Relaxed point defects in TiHf2Nb4C5 (C2/m)

Each is one defect in a periodic cell, named by the atoms that it adds and removes. Nearby atoms may have rearranged, and its site needn't be the most stable one. Unless it was free, the lattice is the bulk crystal's, which may come from another functional.

One C vacancy (C29Hf12Nb24Ti6), relaxed in r2SCAN:
71
Lattice="0 9.6187 0 -3.926 -4.8094 -7.4005 -13.3241 0 -0.1335" pbc="T T T"
Ti -10.587 -3.2 -7.465
Ti -10.587 3.2 -7.465
Ti -3.91 -1.698 -7.31
Ti -3.91 1.698 -7.31
C -12.689 -3.205 -6.97
C -12.698 0 -6.974
C -12.689 3.205 -6.97
C -6.013 -1.606 -6.912
C -6.013 1.606 -6.912
C -6.031 4.809 -6.898
Nb -14.836 -3.218 -6.601
Nb -8.169 -1.589 -6.557
Nb -14.867 0 -6.614
Nb -8.169 1.589 -6.557
Nb -14.836 3.218 -6.601
Nb -8.19 4.809 -6.541
C -10.215 -1.605 -5.896
C -10.215 1.605 -5.896
C -10.231 4.809 -5.89
C -3.567 -3.2 -5.827
C -3.565 0 -5.831
C -3.567 3.2 -5.827
Hf -12.355 -1.607 -5.359
Hf -12.355 1.607 -5.359
Hf -5.698 -3.206 -5.285
Hf -5.682 0 -5.3
Hf -5.698 3.206 -5.285
Hf -12.37 4.809 -5.343
Nb -9.802 0 -4.475
Nb -9.828 3.211 -4.458
Nb -9.828 6.407 -4.458
Nb -3.123 -1.599 -4.37
Nb -3.123 1.599 -4.37
Nb -3.117 4.809 -4.403
C -11.952 0 -3.805
C -11.969 3.207 -3.802
C -11.969 6.411 -3.802
C -5.297 -1.604 -3.727
C -5.297 1.604 -3.727
C -5.292 4.809 -3.731
Nb -14.097 0 -3.15
Nb -14.169 3.137 -3.167
Nb -14.169 6.481 -3.167
Nb -7.446 -1.603 -3.067
Nb -7.446 1.603 -3.067
Nb -7.44 4.809 -3.07
Hf -4.893 0 -2.176
Hf -11.56 1.612 -2.241
Hf -4.888 3.205 -2.186
Hf -11.614 4.809 -2.23
Hf -4.888 6.414 -2.186
Hf -11.56 8.006 -2.241
C -13.681 1.596 -1.7
C -13.681 8.022 -1.7
C -7.019 0 -1.642
C -7.023 3.212 -1.642
C -7.023 6.407 -1.642
Nb -9.055 0 -0.996
Nb -9.074 3.208 -1.001
Nb -2.327 4.809 -0.982
Nb -9.074 6.411 -1.001
Nb -2.384 1.607 -0.927
Nb -2.384 8.011 -0.927
C -11.209 0 -0.637
C -4.547 1.607 -0.566
C -11.247 3.211 -0.633
C -4.487 4.809 -0.594
C -11.247 6.408 -0.633
C -4.547 8.012 -0.566
Ti -13.324 0 -0.146
Ti -6.652 4.809 -0.078
